Relaxed structures from a DFT study of benzene adsorbed on Ru(0001), with a full layer of H in fcc hollows

They can include metastable forms and reference structures, such as a clean host or a free molecule. Learned potentials proposed many of the starting structures, and made any amorphous part.

A slab (C6H22Ru64), relaxed in r2SCAN+rVV10 with the first 32 atoms held:
92
Lattice="10.788 0 0 -5.394 9.3427 0 0 0 28" pbc="T T F"
Ru 0 1.557 5
Ru 2.697 1.557 5
Ru 5.394 1.557 5
Ru 8.091 1.557 5
Ru -1.349 3.893 5
Ru 1.349 3.893 5
Ru 4.045 3.893 5
Ru 6.743 3.893 5
Ru -2.697 6.229 5
Ru 0 6.229 5
Ru 2.697 6.229 5
Ru 5.394 6.229 5
Ru -4.045 8.564 5
Ru -1.349 8.564 5
Ru 1.349 8.564 5
Ru 4.045 8.564 5
Ru 1.349 0.779 7.126
Ru 4.045 0.779 7.126
Ru 6.743 0.779 7.126
Ru 9.44 0.779 7.126
Ru 0 3.114 7.126
Ru 2.697 3.114 7.126
Ru 5.394 3.114 7.126
Ru 8.091 3.114 7.126
Ru -1.349 5.45 7.126
Ru 1.349 5.45 7.126
Ru 4.045 5.45 7.126
Ru 6.743 5.45 7.126
Ru -2.697 7.786 7.126
Ru 0 7.786 7.126
Ru 2.697 7.786 7.126
Ru 5.394 7.786 7.126
Ru 0.006 1.555 9.235
Ru 2.701 1.555 9.235
Ru 5.399 1.555 9.232
Ru 8.096 1.555 9.232
Ru -1.344 3.89 9.232
Ru 1.353 3.89 9.235
Ru 4.051 3.89 9.232
Ru 6.747 3.891 9.231
Ru -2.693 6.226 9.231
Ru 0.005 6.226 9.231
Ru 2.703 6.226 9.232
Ru 5.4 6.225 9.231
Ru -4.04 8.562 9.232
Ru -1.344 8.561 9.232
Ru 1.354 8.562 9.233
Ru 4.051 8.561 9.232
Ru 1.356 0.775 11.338
Ru 4.054 0.774 11.336
Ru 6.75 0.775 11.337
Ru 9.446 0.774 11.337
Ru 0.009 3.11 11.337
Ru 2.704 3.11 11.337
Ru 5.401 3.11 11.338
Ru 8.1 3.11 11.338
Ru -1.34 5.445 11.338
Ru 1.356 5.447 11.336
Ru 4.052 5.446 11.338
Ru 6.751 5.446 11.337
Ru -2.689 7.783 11.338
Ru 0.007 7.782 11.337
Ru 2.705 7.781 11.337
Ru 5.402 7.783 11.338
H 1.358 2.331 12.359
H 4.069 2.326 12.367
H 6.753 2.333 12.374
H 9.437 2.325 12.368
H -2.684 4.664 12.376
H 0.008 4.679 12.367
H 2.709 4.681 12.367
H 5.4 4.664 12.375
H -4.035 7.005 12.375
H -1.341 7 12.374
H 1.359 7.002 12.374
H 4.058 7 12.374
H -2.677 9.329 12.368
H 0.011 9.336 12.374
H 2.707 9.337 12.374
H 5.394 9.329 12.368
C 1.405 0.964 15.081
H 3.547 1.127 15.068
H 10.048 1.108 15.074
C 0.197 1.654 15.082
C 2.606 1.665 15.079
C 0.19 3.045 15.077
C 2.6 3.056 15.072
H -0.751 3.583 15.068
H 3.536 3.602 15.06
C 1.392 3.746 15.073
H 1.387 4.83 15.058
H -3.985 9.222 15.076

A slab (C6H22Ru64), relaxed in r2SCAN+rVV10 with the first 32 atoms held:
92
Lattice="10.788 0 0 -5.394 9.3427 0 0 0 28" pbc="T T F"
Ru 0 1.557 5
Ru 2.697 1.557 5
Ru 5.394 1.557 5
Ru 8.091 1.557 5
Ru -1.349 3.893 5
Ru 1.349 3.893 5
Ru 4.045 3.893 5
Ru 6.743 3.893 5
Ru -2.697 6.229 5
Ru 0 6.229 5
Ru 2.697 6.229 5
Ru 5.394 6.229 5
Ru -4.045 8.564 5
Ru -1.349 8.564 5
Ru 1.349 8.564 5
Ru 4.045 8.564 5
Ru 1.349 0.779 7.126
Ru 4.045 0.779 7.126
Ru 6.743 0.779 7.126
Ru 9.44 0.779 7.126
Ru 0 3.114 7.126
Ru 2.697 3.114 7.126
Ru 5.394 3.114 7.126
Ru 8.091 3.114 7.126
Ru -1.349 5.45 7.126
Ru 1.349 5.45 7.126
Ru 4.045 5.45 7.126
Ru 6.743 5.45 7.126
Ru -2.697 7.786 7.126
Ru 0 7.786 7.126
Ru 2.697 7.786 7.126
Ru 5.394 7.786 7.126
Ru 0.005 1.555 9.232
Ru 2.703 1.555 9.235
Ru 5.398 1.555 9.235
Ru 8.096 1.555 9.232
Ru -1.343 3.891 9.231
Ru 1.353 3.89 9.232
Ru 4.05 3.89 9.235
Ru 6.748 3.89 9.232
Ru -2.691 6.225 9.231
Ru 0.004 6.225 9.231
Ru 2.702 6.226 9.232
Ru 5.399 6.225 9.232
Ru -4.04 8.561 9.232
Ru -1.343 8.561 9.232
Ru 1.353 8.561 9.232
Ru 4.051 8.561 9.233
Ru 1.355 0.773 11.337
Ru 4.053 0.775 11.337
Ru 6.751 0.774 11.336
Ru 9.447 0.775 11.337
Ru 0.009 3.11 11.338
Ru 2.705 3.109 11.338
Ru 5.401 3.11 11.337
Ru 8.098 3.11 11.338
Ru -1.341 5.445 11.337
Ru 1.357 5.445 11.338
Ru 4.053 5.447 11.336
Ru 6.749 5.445 11.338
Ru -2.689 7.782 11.338
Ru 0.007 7.782 11.338
Ru 2.704 7.781 11.337
Ru 5.402 7.781 11.337
H -1.339 2.333 12.374
H 1.346 2.325 12.368
H 4.055 2.33 12.36
H 6.764 2.326 12.367
H -2.69 4.664 12.375
H 0.013 4.664 12.376
H 2.704 4.678 12.368
H 5.405 4.679 12.368
H -4.033 7 12.374
H -1.338 7.005 12.375
H 1.357 7 12.374
H 4.056 7.002 12.374
H -5.384 9.337 12.374
H -2.697 9.328 12.368
H 0.021 9.329 12.367
H 2.708 9.337 12.374
H 2.054 0.884 15.075
C 4.203 0.919 15.083
H 6.325 1.261 15.073
C 2.942 1.506 15.085
C 5.342 1.718 15.085
C 2.819 2.892 15.085
C 5.22 3.104 15.083
H 1.837 3.35 15.078
C 3.958 3.691 15.085
H 6.108 3.727 15.075
H 3.863 4.771 15.074
H -1.096 9.182 15.074

A slab (C6H22Ru64), relaxed in rev-vdW-DF2 with the first 32 atoms held:
92
Lattice="10.8452 0 0 -5.4226 9.3922 0 0 0 28.1484" pbc="T T F"
Ru 0 1.565 5.027
Ru 2.711 1.565 5.027
Ru 5.423 1.565 5.027
Ru 8.134 1.565 5.027
Ru -1.356 3.914 5.027
Ru 1.356 3.914 5.027
Ru 4.066 3.914 5.027
Ru 6.779 3.914 5.027
Ru -2.711 6.262 5.027
Ru 0 6.262 5.027
Ru 2.711 6.262 5.027
Ru 5.423 6.262 5.027
Ru -4.066 8.609 5.027
Ru -1.356 8.609 5.027
Ru 1.356 8.609 5.027
Ru 4.066 8.609 5.027
Ru 1.356 0.783 7.164
Ru 4.066 0.783 7.164
Ru 6.779 0.783 7.164
Ru 9.49 0.783 7.164
Ru 0 3.131 7.164
Ru 2.711 3.131 7.164
Ru 5.423 3.131 7.164
Ru 8.134 3.131 7.164
Ru -1.356 5.479 7.164
Ru 1.356 5.479 7.164
Ru 4.066 5.479 7.164
Ru 6.779 5.479 7.164
Ru -2.711 7.827 7.164
Ru 0 7.827 7.164
Ru 2.711 7.827 7.164
Ru 5.423 7.827 7.164
Ru 0.006 1.563 9.282
Ru 2.716 1.563 9.282
Ru 5.428 1.563 9.28
Ru 8.139 1.563 9.28
Ru -1.351 3.911 9.28
Ru 1.361 3.91 9.282
Ru 4.072 3.911 9.28
Ru 6.783 3.912 9.28
Ru -2.707 6.258 9.28
Ru 0.005 6.259 9.28
Ru 2.717 6.259 9.28
Ru 5.428 6.259 9.28
Ru -4.062 8.607 9.28
Ru -1.351 8.607 9.28
Ru 1.361 8.607 9.281
Ru 4.073 8.607 9.28
Ru 1.363 0.78 11.396
Ru 4.074 0.779 11.395
Ru 6.785 0.779 11.396
Ru 9.496 0.779 11.395
Ru 0.008 3.127 11.395
Ru 2.717 3.127 11.395
Ru 5.429 3.127 11.396
Ru 8.142 3.127 11.397
Ru -1.348 5.475 11.397
Ru 1.363 5.476 11.394
Ru 4.073 5.475 11.396
Ru 6.786 5.475 11.396
Ru -2.704 7.824 11.397
Ru 0.006 7.823 11.396
Ru 2.719 7.823 11.396
Ru 5.429 7.824 11.397
H 1.365 2.345 12.431
H 4.085 2.34 12.436
H 6.787 2.345 12.442
H 9.491 2.34 12.437
H -2.699 4.69 12.443
H 0.008 4.7 12.436
H 2.722 4.701 12.435
H 5.428 4.689 12.442
H -4.057 7.043 12.442
H -1.348 7.038 12.442
H 1.365 7.039 12.442
H 4.078 7.038 12.442
H -2.695 9.383 12.437
H 0.009 9.387 12.442
H 2.721 9.387 12.441
H 5.424 9.383 12.438
C 1.385 1.021 15.208
H 3.545 1.079 15.193
H 10.084 1.268 15.203
C 2.624 1.666 15.203
C 0.208 1.772 15.209
C 2.685 3.061 15.197
C 0.268 3.167 15.204
H 3.654 3.565 15.184
H -0.652 3.755 15.198
C 1.507 3.811 15.199
H 1.556 4.903 15.186
H -4.085 9.322 15.204

A slab (C6H22Ru64), relaxed in vdW-DF2 with the first 32 atoms held:
92
Lattice="11.1785 0 0 -5.5893 9.6809 0 0 0 29.0136" pbc="T T F"
Ru 0 1.613 5.181
Ru 2.795 1.613 5.181
Ru 5.589 1.613 5.181
Ru 8.384 1.613 5.181
Ru -1.398 4.034 5.181
Ru 1.398 4.034 5.181
Ru 4.191 4.034 5.181
Ru 6.987 4.034 5.181
Ru -2.795 6.455 5.181
Ru 0 6.455 5.181
Ru 2.795 6.455 5.181
Ru 5.589 6.455 5.181
Ru -4.191 8.874 5.181
Ru -1.398 8.874 5.181
Ru 1.398 8.874 5.181
Ru 4.191 8.874 5.181
Ru 1.398 0.807 7.384
Ru 4.191 0.807 7.384
Ru 6.987 0.807 7.384
Ru 9.782 0.807 7.384
Ru 0 3.227 7.384
Ru 2.795 3.227 7.384
Ru 5.589 3.227 7.384
Ru 8.384 3.227 7.384
Ru -1.398 5.647 7.384
Ru 1.398 5.647 7.384
Ru 4.191 5.647 7.384
Ru 6.987 5.647 7.384
Ru -2.795 8.068 7.384
Ru 0 8.068 7.384
Ru 2.795 8.068 7.384
Ru 5.589 8.068 7.384
Ru 0.006 1.611 9.567
Ru 2.8 1.611 9.567
Ru 5.595 1.611 9.566
Ru 8.389 1.611 9.566
Ru -1.393 4.031 9.565
Ru 1.403 4.031 9.567
Ru 4.198 4.031 9.565
Ru 6.992 4.032 9.565
Ru -2.79 6.451 9.565
Ru 0.005 6.451 9.566
Ru 2.801 6.451 9.566
Ru 5.595 6.451 9.565
Ru -4.186 8.871 9.566
Ru -1.392 8.871 9.566
Ru 1.403 8.871 9.567
Ru 4.198 8.871 9.566
Ru 1.403 0.803 11.745
Ru 4.198 0.803 11.747
Ru 6.993 0.804 11.747
Ru 9.787 0.803 11.746
Ru 0.006 3.224 11.744
Ru 2.801 3.224 11.745
Ru 5.594 3.224 11.748
Ru 8.391 3.224 11.748
Ru -1.39 5.643 11.748
Ru 1.404 5.645 11.746
Ru 4.197 5.643 11.748
Ru 6.993 5.644 11.747
Ru -2.789 8.066 11.748
Ru 0.006 8.064 11.747
Ru 2.801 8.064 11.747
Ru 5.596 8.066 11.748
H 1.402 2.419 12.753
H 4.203 2.414 12.768
H 6.993 2.419 12.77
H 9.78 2.414 12.765
H -2.785 4.835 12.772
H 0.005 4.845 12.764
H 2.801 4.844 12.766
H 5.593 4.836 12.771
H -4.186 7.26 12.771
H -1.393 7.256 12.77
H 1.403 7.257 12.771
H 4.199 7.256 12.771
H -2.783 9.675 12.768
H 0.006 9.678 12.771
H 2.801 9.678 12.771
H 5.59 9.674 12.768
H 1.376 0.077 15.717
C 1.342 1.16 15.723
H 10.366 1.251 15.701
H 3.487 1.385 15.728
C 0.108 1.822 15.716
C 2.533 1.898 15.731
C 0.065 3.222 15.715
C 2.489 3.298 15.73
H -0.89 3.734 15.702
H 3.41 3.868 15.729
C 1.255 3.96 15.723
H 1.221 5.043 15.714
